Relaxed structures from a DFT study of a free-standing (101) film of 6 cation layers cut from tetragonal (P42/nmc) ZrO2; indexed on a 3.6 × 3.6 × 5.2 Å cell, bare, doped with 2 Al for Zr and 1 O vacancy per 45 Å² cell

They can include metastable forms, forms that only their symmetry keeps from distorting, and reference structures, such as a clean host or a free molecule. Many lattices were held, and may come from another functional. Learned potentials proposed many of the starting structures, and made any amorphous part.

A film (2 Al, 47 O and 22 Zr atoms), relaxed in r2SCAN+rVV10:
71
Lattice="7.1895 0 0 3.5947 6.3247 0 0 0 30.9" pbc="T T F"
O 3.623 0.185 7.002
O 7.218 0.185 6.999
O 5.365 3.682 7.209
O 8.958 3.683 7.208
Zr 3.578 4.633 7.825
Zr 7.173 4.631 7.826
Zr 1.722 1.375 7.94
Zr 5.316 1.375 7.941
O 3.549 2.26 8.507
O 7.144 2.255 8.512
O 5.388 5.823 8.761
O 8.986 5.823 8.761
O 3.583 4.412 9.913
O 7.18 4.412 9.911
O 1.759 1.633 10.169
O 5.347 1.632 10.168
Zr 3.552 2.528 10.764
Zr 7.147 2.524 10.767
Zr 5.357 5.656 10.817
Zr 8.955 5.654 10.818
O 3.562 0.197 11.406
O 7.156 0.208 11.388
O 5.375 3.762 11.665
O 8.965 3.762 11.67
O 3.577 2.329 12.852
O 7.16 2.329 12.862
O 5.354 5.905 13.158
O 8.963 5.909 13.164
Zr 3.563 0.454 13.737
Zr 5.364 3.607 13.741
Zr 7.161 0.456 13.757
Zr 8.954 3.613 13.75
O 7.155 4.469 14.325
O 3.567 4.44 14.358
O 1.778 1.732 14.625
O 5.365 1.735 14.642
O 3.563 0.268 15.816
O 7.188 0.269 15.811
O 5.391 3.883 16.129
O 8.922 3.885 16.111
Zr 1.771 1.581 16.686
Zr 5.339 1.609 16.703
Zr 3.564 4.697 16.719
Zr 7.154 4.743 16.718
O 3.547 2.467 17.156
O 7.165 2.39 17.346
O 8.976 6.012 17.562
O 5.378 6.058 17.627
O 3.628 4.547 18.796
O 7.133 4.563 18.824
O 5.278 1.911 19.096
O 1.811 1.854 19.203
Zr 8.997 5.847 19.572
Zr 7.103 2.669 19.664
Zr 5.322 5.896 19.675
Zr 3.532 2.746 20.015
O 7.079 0.389 20.288
O 3.683 0.315 20.367
O 9.14 4.179 20.715
O 5.249 4.041 20.781
O 7.386 2.554 21.631
O 1.803 0.088 21.938
O 3.205 2.295 21.985
Al 3.579 0.462 22.209
Al 5.333 4.682 22.452
O 5.254 0.639 22.712
Zr 7.198 0.815 22.731
Zr 8.854 3.637 22.754
O 7.079 4.928 22.915
O 3.677 4.882 23.12
O 8.235 2.124 23.901

A film (2 Al, 47 O and 22 Zr atoms), relaxed in r2SCAN+rVV10:
71
Lattice="7.1895 0 0 3.5947 6.3247 0 0 0 30.9" pbc="T T F"
O 3.615 0.186 7.002
O 7.2 0.189 7.011
O 5.36 3.685 7.212
O 8.958 3.682 7.213
Zr 3.574 4.632 7.83
Zr 7.168 4.635 7.829
Zr 1.727 1.379 7.946
Zr 5.324 1.372 7.944
O 3.55 2.255 8.516
O 7.144 2.264 8.51
O 5.385 5.825 8.762
O 8.973 5.821 8.766
O 3.578 4.413 9.913
O 7.171 4.414 9.918
O 1.751 1.633 10.171
O 5.354 1.631 10.17
Zr 3.552 2.525 10.769
Zr 7.146 2.529 10.766
Zr 5.359 5.656 10.819
Zr 8.95 5.654 10.822
O 3.56 0.21 11.39
O 7.155 0.197 11.408
O 5.362 3.761 11.666
O 8.964 3.761 11.671
O 3.568 2.329 12.864
O 7.151 2.329 12.853
O 5.367 5.904 13.159
O 8.946 5.907 13.165
Zr 7.158 0.453 13.737
Zr 5.36 3.606 13.742
Zr 3.56 0.456 13.758
Zr 8.96 3.612 13.752
O 3.568 4.469 14.326
O 7.157 4.439 14.359
O 1.756 1.73 14.624
O 5.361 1.733 14.642
O 3.535 0.267 15.812
O 7.16 0.266 15.817
O 5.333 3.88 16.129
O 8.991 3.882 16.11
Zr 1.764 1.578 16.684
Zr 5.386 1.607 16.703
Zr 3.571 4.741 16.717
Zr 7.161 4.695 16.718
O 7.178 2.465 17.157
O 3.559 2.388 17.344
O 8.936 6.009 17.56
O 5.345 6.055 17.626
O 7.095 4.544 18.795
O 3.591 4.56 18.823
O 5.445 1.908 19.093
O 1.724 1.849 19.201
Zr 8.917 5.843 19.57
Zr 3.621 2.666 19.662
Zr 5.402 5.892 19.674
Zr 7.191 2.741 20.011
O 3.646 0.384 20.288
O 7.04 0.313 20.364
O 8.774 4.174 20.711
O 5.474 4.036 20.779
O 3.338 2.549 21.629
O 1.73 0.084 21.934
O 7.518 2.292 21.982
Al 7.145 0.459 22.206
Al 5.39 4.678 22.449
O 5.47 0.635 22.71
Zr 3.526 0.809 22.728
Zr 9.06 3.631 22.75
O 3.644 4.924 22.912
O 7.045 4.879 23.117
O 2.489 2.117 23.898

A film (2 Al, 47 O and 22 Zr atoms), relaxed in r2SCAN+rVV10:
71
Lattice="7.1895 0 0 3.5947 6.3247 0 0 0 31" pbc="T T F"
O 7.388 0.999 7.02
O 5.593 4.124 7.045
O 3.629 0.61 7.3
O 9.022 3.782 7.307
Zr 1.865 1.732 7.916
Zr 7.26 4.9 7.91
Zr 5.597 1.595 8.004
Zr 3.789 4.74 8.013
O 3.944 2.83 8.599
O 9.357 6.01 8.602
O 7.096 2.774 8.836
O 5.281 5.947 8.822
O 2.019 1.855 9.992
O 7.406 5.041 9.974
O 5.338 1.556 10.266
O 3.545 4.708 10.26
Zr 3.692 2.698 10.865
Zr 7.28 2.689 10.884
Zr 5.486 5.862 10.876
Zr 9.086 5.865 10.869
O 7.438 0.696 11.466
O 5.656 3.871 11.48
O 8.854 3.728 11.746
O 3.472 0.554 11.758
O 3.788 2.84 12.938
O 9.191 5.982 12.953
O 7.056 2.569 13.243
O 5.248 5.741 13.25
Zr 3.612 0.528 13.831
Zr 5.419 3.739 13.835
Zr 9.008 3.701 13.817
Zr 7.216 0.579 13.853
O 2.007 1.722 14.437
O 7.38 4.865 14.413
O 5.196 1.53 14.71
O 3.404 4.676 14.732
O 7.324 0.677 15.902
O 5.544 3.815 15.911
O 3.383 0.369 16.2
O 8.745 3.582 16.221
Zr 5.332 1.526 16.765
Zr 1.778 1.585 16.824
Zr 3.526 4.644 16.785
Zr 7.143 4.727 16.819
O 3.691 2.664 17.243
O 9.129 5.88 17.427
O 6.891 2.492 17.717
O 5.13 5.686 17.659
O 1.857 1.702 18.893
O 7.273 4.767 18.925
O 3.286 4.452 19.186
O 5.063 1.416 19.292
Zr 5.249 5.705 19.669
Zr 8.926 5.694 19.745
Zr 7.066 2.466 19.763
Zr 3.447 2.501 20.124
O 7.271 0.461 20.368
O 5.428 3.807 20.45
O 2.984 0.396 20.812
O 8.689 3.338 20.887
O 8.844 5.969 21.711
O 6.566 2.278 22.013
O 3.98 2.418 22.105
Al 5.372 3.662 22.299
Al 8.086 3.088 22.552
O 4.406 5.081 22.732
Zr 3.598 0.379 22.838
Zr 6.861 0.355 22.798
O 7.001 4.478 23.014
O 1.533 1.543 23.226
O 5.218 0.59 23.98

A film (2 Al, 47 O and 22 Zr atoms), relaxed in r2SCAN+rVV10:
71
Lattice="7.1895 0 0 3.5947 6.3247 0 0 0 30.4" pbc="T T F"
O 3.637 0.189 6.983
O 7.245 0.183 6.978
O 5.395 3.68 7.188
O 8.986 3.684 7.186
Zr 3.603 4.633 7.805
Zr 7.199 4.632 7.8
Zr 1.762 1.371 7.92
Zr 5.352 1.381 7.922
O 3.581 2.263 8.487
O 7.176 2.255 8.49
O 5.415 5.82 8.74
O 9.015 5.825 8.735
O 3.611 4.412 9.893
O 7.208 4.412 9.884
O 1.789 1.629 10.146
O 5.381 1.631 10.148
Zr 7.181 2.528 10.737
Zr 3.583 2.525 10.75
Zr 5.388 5.652 10.795
Zr 8.983 5.655 10.791
O 3.591 0.196 11.375
O 7.187 0.203 11.377
O 5.406 3.76 11.647
O 8.993 3.762 11.639
O 3.588 2.32 12.832
O 7.212 2.324 12.831
O 5.384 5.913 13.14
O 8.991 5.911 13.124
Zr 3.598 0.441 13.725
Zr 7.182 0.457 13.703
Zr 5.397 3.623 13.732
Zr 8.976 3.599 13.716
O 3.584 4.453 14.308
O 7.196 4.465 14.28
O 1.804 1.724 14.63
O 5.401 1.74 14.592
O 3.685 0.242 15.793
O 7.123 0.255 15.802
O 5.393 3.943 16.064
O 8.978 3.902 16.112
Zr 5.391 1.487 16.638
Zr 3.587 4.728 16.649
Zr 1.805 1.64 16.695
Zr 7.172 4.721 16.791
O 3.654 2.416 17.229
O 7.151 2.408 17.186
O 5.468 6.125 17.59
O 8.924 5.999 17.76
O 3.693 4.587 18.703
O 6.858 4.327 18.814
O 1.754 2.354 18.86
O 5.487 1.921 19.047
Al 7.21 2.588 19.251
Al 5.535 0.106 19.496
Zr 3.623 2.697 19.469
Zr 5.38 5.636 19.581
O 7.299 0.628 19.901
O 3.691 0.397 19.966
O 4.923 3.941 20.691
O 7.397 2.903 21.128
O 9.159 5.792 21.317
O 2.97 2.376 21.457
O 5.381 6.155 21.813
Zr 3.812 0.474 22.028
Zr 7.248 1.075 22.016
Zr 8.984 3.719 22.523
Zr 5.391 3.957 22.558
O 5.358 1.78 22.734
O 7.254 4.929 23.058
O 3.602 4.363 23.303
O 8.27 2.114 23.422

A film (2 Al, 47 O and 22 Zr atoms), relaxed in r2SCAN+rVV10:
71
Lattice="7.1895 0 0 3.5947 6.3247 0 0 0 30.4" pbc="T T F"
O 3.525 0.192 6.975
O 7.129 0.194 6.977
O 5.376 3.688 7.185
O 8.972 3.69 7.185
Zr 3.57 4.641 7.798
Zr 7.165 4.641 7.803
Zr 1.82 1.381 7.916
Zr 5.418 1.387 7.917
O 3.595 2.263 8.487
O 7.188 2.266 8.485
O 5.355 5.829 8.736
O 8.947 5.832 8.733
O 3.565 4.42 9.883
O 7.16 4.42 9.889
O 1.793 1.638 10.143
O 5.389 1.639 10.146
Zr 3.59 2.536 10.735
Zr 7.187 2.532 10.749
Zr 5.38 5.659 10.792
Zr 8.976 5.663 10.79
O 3.581 0.21 11.375
O 7.179 0.204 11.372
O 5.367 3.769 11.646
O 8.967 3.771 11.637
O 3.56 2.333 12.829
O 7.186 2.328 12.831
O 5.384 5.922 13.14
O 8.967 5.921 13.123
Zr 7.17 0.449 13.726
Zr 3.585 0.466 13.701
Zr 5.37 3.634 13.733
Zr 8.98 3.608 13.714
O 3.572 4.475 14.278
O 7.185 4.462 14.307
O 1.779 1.734 14.631
O 5.37 1.751 14.592
O 3.648 0.265 15.801
O 7.087 0.253 15.795
O 8.98 3.913 16.113
O 5.375 3.954 16.065
Zr 5.377 1.497 16.637
Zr 1.773 1.65 16.695
Zr 7.182 4.739 16.652
Zr 3.597 4.731 16.793
O 3.618 2.418 17.186
O 7.114 2.427 17.229
O 5.302 6.137 17.592
O 9.035 6.01 17.761
O 7.077 4.599 18.707
O 3.91 4.338 18.816
O 1.824 2.366 18.861
O 5.281 1.932 19.048
Al 3.558 2.599 19.253
Al 5.232 0.118 19.497
Zr 7.145 2.708 19.471
Zr 5.388 5.648 19.584
O 3.468 0.641 19.904
O 7.077 0.408 19.968
O 5.843 3.953 20.693
O 3.37 2.916 21.131
O 8.798 5.804 21.319
O 7.797 2.388 21.458
O 5.386 6.167 21.816
Zr 6.955 0.486 22.031
Zr 3.519 1.088 22.019
Zr 8.972 3.733 22.525
Zr 5.375 3.969 22.56
O 5.409 1.792 22.737
O 3.512 4.942 23.061
O 7.165 4.375 23.305
O 2.497 2.128 23.425

A film (2 Al, 47 O and 22 Zr atoms), relaxed in r2SCAN+rVV10:
71
Lattice="7.1895 0 0 3.5947 6.3247 0 0 0 30.5" pbc="T T F"
O 3.614 0.245 7.021
O 7.204 0.246 7.019
O 5.434 3.743 7.222
O 9.03 3.738 7.223
Zr 3.633 4.69 7.837
Zr 7.227 4.69 7.841
Zr 1.86 1.434 7.959
Zr 5.457 1.427 7.958
O 3.647 2.317 8.526
O 7.238 2.317 8.525
O 5.422 5.879 8.773
O 9.017 5.877 8.776
O 3.627 4.472 9.924
O 7.227 4.47 9.928
O 1.847 1.688 10.18
O 5.441 1.683 10.184
Zr 3.644 2.587 10.77
Zr 7.237 2.582 10.786
Zr 5.44 5.708 10.828
Zr 9.035 5.708 10.836
O 3.638 0.258 11.418
O 7.241 0.256 11.411
O 5.429 3.816 11.672
O 9.025 3.814 11.682
O 3.638 2.382 12.864
O 7.216 2.38 12.875
O 5.448 5.951 13.172
O 9.029 5.976 13.162
Zr 3.642 0.516 13.741
Zr 7.24 0.494 13.759
Zr 9.055 3.649 13.766
Zr 5.44 3.67 13.758
O 3.641 4.518 14.315
O 7.257 4.514 14.355
O 1.84 1.763 14.633
O 5.409 1.795 14.653
O 7.164 0.299 15.821
O 3.639 0.31 15.862
O 9.046 3.92 16.113
O 5.46 4.023 16.071
Zr 5.46 1.525 16.692
Zr 1.88 1.655 16.72
Zr 7.254 4.75 16.655
Zr 3.704 4.758 16.818
O 3.721 2.511 17.154
O 7.191 2.482 17.271
O 9.05 5.934 17.644
O 5.276 6.206 17.683
O 1.965 2.397 18.821
O 6.903 4.653 18.819
O 4.033 4.402 18.91
O 5.334 1.858 19.025
Al 3.699 2.65 19.295
Al 5.325 5.708 19.437
Zr 7.295 2.676 19.477
Zr 8.658 5.978 19.615
O 7.386 0.481 19.96
O 3.316 0.579 20.002
O 8.585 4.113 20.579
O 3.809 2.828 21.164
O 5.362 5.483 21.358
O 6.667 2.495 21.504
O 8.919 6.319 21.747
Zr 7.36 0.401 21.993
Zr 3.551 1.059 22.135
Zr 5.331 3.696 22.548
Zr 8.849 3.925 22.488
O 1.671 1.724 22.749
O 3.462 4.869 23.051
O 7.141 4.511 23.281
O 4.596 2.078 23.481

A film (2 Al, 47 O and 22 Zr atoms), relaxed in r2SCAN+rVV10:
71
Lattice="7.1895 0 0 3.5947 6.3247 0 0 0 30.3" pbc="T T F"
O 6.981 0.277 6.979
O 3.542 0.362 7.104
O 5.395 3.893 7.209
O 8.957 3.746 7.254
Zr 3.565 4.779 7.874
Zr 7.15 4.751 7.866
Zr 5.434 1.409 7.967
Zr 1.895 1.646 8.012
O 7.154 2.368 8.574
O 3.67 2.47 8.566
O 5.289 5.968 8.741
O 8.963 5.918 8.808
O 7.261 4.541 9.949
O 3.445 4.546 10.005
O 1.821 1.856 10.145
O 5.381 1.644 10.257
Zr 5.369 5.77 10.731
Zr 7.148 2.624 10.836
Zr 3.644 2.632 10.852
Zr 8.973 5.737 10.908
O 3.483 0.349 11.389
O 7.275 0.381 11.385
O 5.389 3.89 11.481
O 8.934 3.802 11.927
O 4 2.374 12.952
O 6.744 2.371 12.961
O 5.377 0.013 13.058
O 5.371 5.817 13.126
Zr 3.5 0.502 13.635
Zr 7.25 0.508 13.642
Zr 5.377 3.792 13.645
Al 8.961 3.702 13.747
O 3.303 4.549 14.244
O 1.78 1.951 14.27
O 7.439 4.557 14.252
O 0.214 0.374 15.642
O 3.351 0.383 15.639
O 5.373 4.001 15.685
O 8.965 3.722 16.282
Zr 1.782 1.608 16.506
Zr 3.576 4.768 16.485
Zr 7.169 4.778 16.489
O 3.828 2.439 17.181
O 6.91 2.428 17.177
Al 5.365 1.572 17.256
O 8.964 6.133 17.269
O 5.381 5.872 17.452
O 3.413 4.607 18.618
O 7.348 4.592 18.621
O 1.78 1.858 18.689
O 5.365 1.642 19.082
Zr 7.216 2.691 19.431
Zr 3.538 2.694 19.472
Zr 5.334 5.768 19.491
Zr 8.968 5.764 19.506
O 3.451 0.364 20.127
O 7.256 0.405 20.12
O 5.353 3.885 20.234
O 9.009 3.796 20.409
O 3.715 2.446 21.543
O 7.094 2.534 21.49
O 8.955 6.055 21.656
O 5.33 5.885 21.842
Zr 3.483 0.496 22.288
Zr 7.117 0.669 22.332
Zr 5.359 3.628 22.407
Zr 8.984 3.677 22.479
O 3.525 4.556 23.108
O 7.226 4.646 23.067
O 1.777 1.734 23.164
O 5.545 1.762 23.321

A film (2 Al, 47 O and 22 Zr atoms), relaxed in r2SCAN+rVV10:
71
Lattice="7.1895 0 0 3.5947 6.3247 0 0 0 30.4" pbc="T T F"
O 3.865 0.2 6.978
O 7.269 0.315 7.15
O 5.411 3.874 7.221
O 9.041 3.701 7.298
Zr 3.663 4.692 7.902
Zr 7.233 4.735 7.894
Zr 5.381 1.333 7.986
Zr 1.704 1.596 8.055
O 3.657 2.3 8.572
O 7.124 2.436 8.589
O 5.539 5.932 8.803
O 9.03 5.866 8.857
O 3.58 4.481 9.973
O 7.334 4.511 10.044
O 1.789 1.823 10.177
O 5.432 1.607 10.302
Zr 3.652 2.584 10.828
Zr 5.485 5.694 10.814
Zr 7.162 2.614 10.884
Zr 8.994 5.697 10.955
O 0.159 0.257 11.453
O 3.538 0.335 11.475
O 5.427 3.851 11.626
O 9.017 3.777 11.932
O 6.867 2.324 12.946
O 3.88 2.413 12.902
O 9.023 6.227 13.065
O 5.511 5.76 13.372
Zr 7.313 0.443 13.601
Al 9.126 3.603 13.718
Zr 3.669 0.594 13.828
Zr 5.396 3.58 13.827
O 1.841 1.9 14.379
O 7.646 4.377 14.447
O 3.379 4.506 14.36
O 5.06 1.821 15.065
O 7.214 0.471 15.675
O 3.26 0.246 15.888
O 5.454 4.174 15.915
Zr 1.708 1.503 16.476
Zr 7.39 4.629 16.465
Zr 3.656 4.884 16.506
O 2.107 3.532 16.563
Al 5.678 1.416 16.685
O 7.085 2.46 17.146
O 9.026 6.024 17.294
O 5.013 6.09 17.591
O 5.051 1.986 18.419
O 7.085 4.656 18.607
O 3.503 4.508 18.686
O 1.84 1.852 18.78
Zr 7.111 2.694 19.333
Zr 8.947 5.705 19.419
Zr 5.294 5.803 19.517
Zr 3.503 2.672 19.587
O 7.015 0.531 19.904
O 3.623 0.383 20.149
O 8.836 3.864 20.323
O 5.293 3.852 20.396
O 7.112 2.54 21.46
O 3.377 2.463 21.625
O 5.274 6.162 21.705
O 9.025 5.931 21.753
Zr 3.677 0.46 22.273
Zr 7.157 0.785 22.382
Zr 5.251 3.695 22.465
Zr 8.891 3.672 22.451
O 7.056 4.719 23.03
O 5.281 1.739 23.195
O 3.544 4.541 23.15
O 1.386 1.908 23.422

A film (2 Al, 47 O and 22 Zr atoms), relaxed in r2SCAN+rVV10:
71
Lattice="7.1895 0 0 3.5947 6.3247 0 0 0 30.3" pbc="T T F"
O 8.914 4.304 7.015
O 3.613 0.695 7.31
O 7.002 0.673 7.35
O 5.298 3.705 7.336
Zr 5.296 1.741 7.946
Zr 7.207 4.825 8.041
Zr 3.414 4.837 8.051
Zr 1.713 1.483 8.163
O 5.339 5.885 8.678
O 3.201 2.83 8.758
O 7.423 2.849 8.755
O 8.874 5.827 8.992
O 5.338 1.978 9.973
O 3.693 4.807 10.245
O 1.655 1.491 10.349
O 6.898 4.73 10.258
Zr 3.564 2.709 10.905
Zr 7.07 2.744 10.923
Zr 5.335 5.811 11.001
Zr 8.916 5.754 11.009
O 3.733 0.55 11.536
O 8.9 3.8 11.519
O 6.859 0.662 11.713
O 5.235 3.593 12.009
O 3.135 2.399 12.893
O 5.368 5.994 13.089
O 7.187 2.867 13.296
O 8.783 5.681 13.367
Zr 3.535 0.631 13.764
Zr 7.197 0.796 13.763
Al 5.387 3.53 13.939
Zr 9.093 3.678 13.857
O 5.227 1.773 14.444
O 3.781 4.265 14.459
O 1.773 1.628 14.709
O 6.98 0.25 15.637
O 5.899 3.984 15.694
O 3.671 0.105 15.877
O 8.771 3.981 15.925
Zr 5.437 1.404 16.64
Zr 3.636 4.703 16.564
Al 7.251 4.737 16.598
Zr 1.851 1.476 16.733
O 3.656 2.539 16.974
O 7.232 2.181 17.329
O 5.155 5.933 17.442
O 9.254 5.908 17.537
O 7.167 4.557 18.421
O 3.669 4.456 18.766
O 1.952 1.684 18.92
O 5.33 1.702 18.867
Zr 7.216 2.646 19.435
Zr 3.653 2.608 19.541
Zr 5.419 5.701 19.526
Zr 9.055 5.716 19.555
O 7.226 0.379 20.087
O 3.649 0.193 20.224
O 5.558 3.799 20.377
O 8.903 3.815 20.354
O 3.629 2.432 21.54
O 7.244 2.42 21.571
O 5.379 5.933 21.778
O 9.092 5.924 21.821
Zr 3.638 0.462 22.361
Zr 7.242 0.586 22.354
Zr 5.426 3.592 22.488
Zr 9.039 3.593 22.472
O 3.643 4.459 23.149
O 7.228 4.596 23.09
O 1.862 1.69 23.285
O 5.412 1.701 23.281

A film (2 Al, 47 O and 22 Zr atoms), relaxed in r2SCAN+rVV10:
71
Lattice="7.1895 0 0 3.5947 6.3247 0 0 0 30.2" pbc="T T F"
O 3.548 0.355 6.995
O 7.305 0.363 7.03
O 5.439 3.901 7.118
O 9.048 3.758 7.194
Zr 3.653 4.759 7.811
Zr 7.227 4.775 7.807
Zr 1.863 1.542 7.898
Zr 5.47 1.49 7.944
O 3.73 2.442 8.495
O 7.176 2.473 8.488
O 9.011 5.951 8.669
O 5.456 5.897 8.763
O 3.487 4.563 9.911
O 7.389 4.559 9.938
O 1.849 1.834 10.028
O 5.468 1.636 10.196
Zr 3.661 2.64 10.728
Zr 7.245 2.653 10.744
Zr 9.04 5.709 10.823
Zr 5.473 5.756 10.763
O 3.549 0.358 11.388
O 7.376 0.372 11.386
O 5.416 3.885 11.481
O 9.06 3.765 11.858
O 3.947 2.387 12.76
O 7.01 2.519 12.827
O 9.042 6.109 12.923
O 5.508 5.773 13.285
Zr 7.23 0.622 13.536
Zr 3.68 0.573 13.655
Zr 5.352 3.632 13.67
Al 9.039 3.643 13.702
O 1.914 1.937 14.354
O 3.389 4.324 14.38
O 5.407 1.669 14.589
O 7.77 4.401 14.723
O 0.294 0.293 15.476
O 3.47 0.306 15.814
O 5.511 3.963 15.867
Al 7.017 4.871 16.319
Zr 1.728 1.449 16.471
Zr 3.689 4.847 16.473
Zr 5.232 1.655 16.568
O 3.387 2.723 16.874
O 7.133 2.263 17.108
O 9.219 6.037 17.18
O 5.22 5.952 17.412
O 7.331 4.591 18.118
O 3.513 4.621 18.637
O 5.176 1.819 18.731
O 1.801 1.764 18.755
Zr 7.134 2.781 19.213
Zr 8.917 5.797 19.259
Zr 3.464 2.74 19.374
Zr 5.212 5.893 19.47
O 7.06 0.53 19.922
O 3.533 0.23 20.033
O 8.789 3.921 20.164
O 5.41 3.954 20.185
O 7.092 2.589 21.349
O 3.432 2.486 21.37
O 8.996 5.984 21.641
O 5.25 6.107 21.667
Zr 3.634 0.498 22.156
Zr 7.115 0.816 22.221
Zr 5.284 3.742 22.288
Zr 8.902 3.703 22.304
O 7.082 4.731 22.915
O 3.528 4.501 22.991
O 5.275 1.792 23.061
O 1.5 1.902 23.205

A film (2 Al, 47 O and 22 Zr atoms), relaxed in r2SCAN+rVV10:
71
Lattice="7.1895 0 0 3.5947 6.3247 0 0 0 30.2" pbc="T T F"
O 3.874 0.221 6.99
O 7.281 0.335 7.142
O 5.432 3.95 7.212
O 9.069 3.721 7.287
Zr 3.676 4.709 7.914
Zr 7.25 4.749 7.897
Zr 5.438 1.31 7.98
Zr 1.728 1.629 8.047
O 3.708 2.34 8.536
O 7.152 2.468 8.56
O 5.534 5.968 8.832
O 9.057 5.863 8.854
O 3.553 4.498 10.016
O 7.361 4.53 10.039
O 1.831 1.897 10.17
O 5.495 1.598 10.282
Zr 3.748 2.559 10.733
Zr 5.495 5.712 10.828
Zr 7.232 2.656 10.945
Zr 9.015 5.67 10.99
O 3.564 0.362 11.448
O 0.188 0.306 11.474
O 5.447 3.832 11.567
O 8.822 3.861 12.085
O 3.742 2.497 12.791
O 6.932 2.416 13.023
O 9.016 6.188 13.096
O 5.572 5.73 13.332
Zr 7.321 0.473 13.637
Zr 3.638 0.678 13.734
Zr 5.271 3.605 13.731
Al 9.132 3.582 13.886
O 3.449 4.487 14.338
O 1.896 1.822 14.392
O 5.074 1.833 14.729
O 8.379 4.051 15.481
O 7.15 0.456 15.617
O 5.573 4.127 15.826
O 3.453 0.19 15.852
Zr 3.612 4.818 16.536
Al 7.112 4.809 16.504
Zr 1.689 1.552 16.55
Zr 5.328 1.502 16.67
O 3.455 2.678 16.92
O 7.11 2.341 17.283
O 9.142 5.93 17.379
O 5.016 6.064 17.446
O 7.09 4.685 18.349
O 3.547 4.565 18.725
O 1.822 1.767 18.818
O 5.181 1.753 18.819
Zr 3.491 2.695 19.444
Zr 7.113 2.74 19.383
Zr 5.305 5.809 19.478
Zr 8.91 5.797 19.462
O 7.091 0.49 20.01
O 3.521 0.29 20.181
O 5.475 3.885 20.295
O 8.763 3.891 20.268
O 3.505 2.552 21.444
O 7.14 2.499 21.538
O 5.233 6.005 21.711
O 8.979 5.976 21.72
Zr 3.507 0.581 22.309
Zr 7.091 0.636 22.264
Zr 5.31 3.689 22.397
Zr 8.926 3.675 22.4
O 7.105 4.692 23.013
O 3.525 4.545 23.09
O 1.817 1.767 23.21
O 5.251 1.761 23.177

A film (2 Al, 47 O and 22 Zr atoms), relaxed in r2SCAN+rVV10:
71
Lattice="7.1895 0 0 3.5947 6.3247 0 0 0 30.3" pbc="T T F"
O 3.061 0.002 6.996
O 9.019 4.235 7.15
O 5.462 3.577 7.314
O 7.131 0.296 7.433
Zr 3.649 4.523 7.878
Zr 1.819 1.058 8.146
Zr 7.281 4.728 8.073
Zr 5.642 1.653 8.184
O 3.565 2.314 8.486
O 7.481 2.555 8.662
O 5.339 5.559 9.078
O 8.411 6.216 9.105
O 3.041 4.4 9.802
O 5.533 2.134 10.185
O 1.926 1.475 10.285
O 7.159 4.481 10.569
Zr 3.618 2.628 10.658
Zr 7.416 2.44 11.009
O 7.158 0.286 11.129
Zr 8.988 5.594 11.073
Zr 5.525 5.767 11.185
O 3.716 0.599 11.777
O 2.004 3.524 11.907
O 4.799 3.865 11.948
O 7.089 2.244 13.059
O 9.271 5.94 13.239
O 5.15 6.149 13.237
Al 7.152 0.548 13.749
O 7.161 4.728 13.829
Zr 5.416 3.714 13.932
Zr 3.59 0.459 13.956
Zr 8.963 3.785 13.99
O 2.24 1.904 14.578
O 4.975 1.851 14.565
O 3.612 4.344 14.611
O 7.187 0.585 15.527
O 3.602 0.118 16.016
O 5.731 3.945 16.053
O 8.638 3.968 16.067
Zr 1.77 1.611 16.663
Zr 5.435 1.606 16.673
Zr 3.613 4.839 16.687
Al 7.172 4.781 16.751
O 3.596 2.657 17.068
O 7.199 2.295 17.451
O 5.091 6.063 17.49
O 9.32 6.065 17.504
O 7.189 4.737 18.533
O 1.927 1.759 18.921
O 5.277 1.772 18.913
O 3.618 4.588 18.853
Zr 3.6 2.693 19.542
Zr 7.198 2.717 19.537
Zr 5.401 5.835 19.574
Zr 8.995 5.835 19.571
O 7.191 0.527 20.121
O 3.608 0.336 20.304
O 5.571 3.896 20.398
O 8.837 3.898 20.382
O 3.602 2.597 21.552
O 7.216 2.506 21.685
O 5.316 6.004 21.801
O 9.081 5.988 21.81
Zr 3.598 0.627 22.432
Zr 7.191 0.618 22.38
Zr 5.394 3.709 22.499
Zr 9.011 3.705 22.494
O 7.197 4.719 23.114
O 3.611 4.588 23.206
O 1.929 1.771 23.304
O 5.304 1.769 23.29
